Relaxed structures from a DFT study of gaseous CH2NHMe; name: methylaminomethyl radical

They can include metastable forms and fragments. An ion may have rearranged or come apart. Learned potentials proposed many of the starting structures.

The cation of the molecule with SMILES [CH2]NC (2 C, 6 H and 1 N atoms, charge +1, singlet), relaxed in ωB97X-D3(BJ):
9
pbc="F F F"
C 1.322 -0.054 0.215
N 0.101 -0.378 0.348
C -1.038 0.243 -0.346
H 1.593 0.75 -0.464
H 2.083 -0.583 0.78
H -0.126 -1.135 0.991
H -1.549 -0.527 -0.925
H -0.67 1.031 -1
H -1.716 0.653 0.403

The anion of the molecule with SMILES [CH2]NC (2 C, 6 H and 1 N atoms, charge -1, singlet), relaxed in ωB97X-D3(BJ):
9
pbc="F F F"
C 1.253 -0.578 0.077
N 0.196 0.421 0.485
C -1.027 0.19 -0.251
H 1.478 -0.356 -0.986
H 2.17 -0.287 0.622
H -0.012 0.211 1.454
H -1.324 -0.88 -0.255
H -0.884 0.48 -1.3
H -1.85 0.799 0.152

The neutral form of the molecule with SMILES [CH]NC (2 C, 5 H and 1 N atoms, singlet), relaxed in ωB97X-D3(BJ):
8
pbc="F F F"
C 1.45 0.062 0.559
N 0.402 -0.3 -0.128
C -0.896 0.353 0.003
H 2.272 -0.61 0.245
H 0.416 -1.062 -0.802
H -1.206 0.779 -0.955
H -0.787 1.144 0.743
H -1.651 -0.365 0.334

The cation of the molecule with SMILES [CH]NC (2 C, 5 H and 1 N atoms, charge +1, doublet), relaxed in ωB97X-D3(BJ):
8
pbc="F F F"
C 1.576 -0.075 0.006
N 0.436 -0.376 0.415
C -0.859 0.142 -0.121
H 1.939 0.586 -0.78
H 0.367 -1.039 1.192
H -0.651 0.834 -0.933
H -1.375 0.643 0.697
H -1.433 -0.714 -0.475
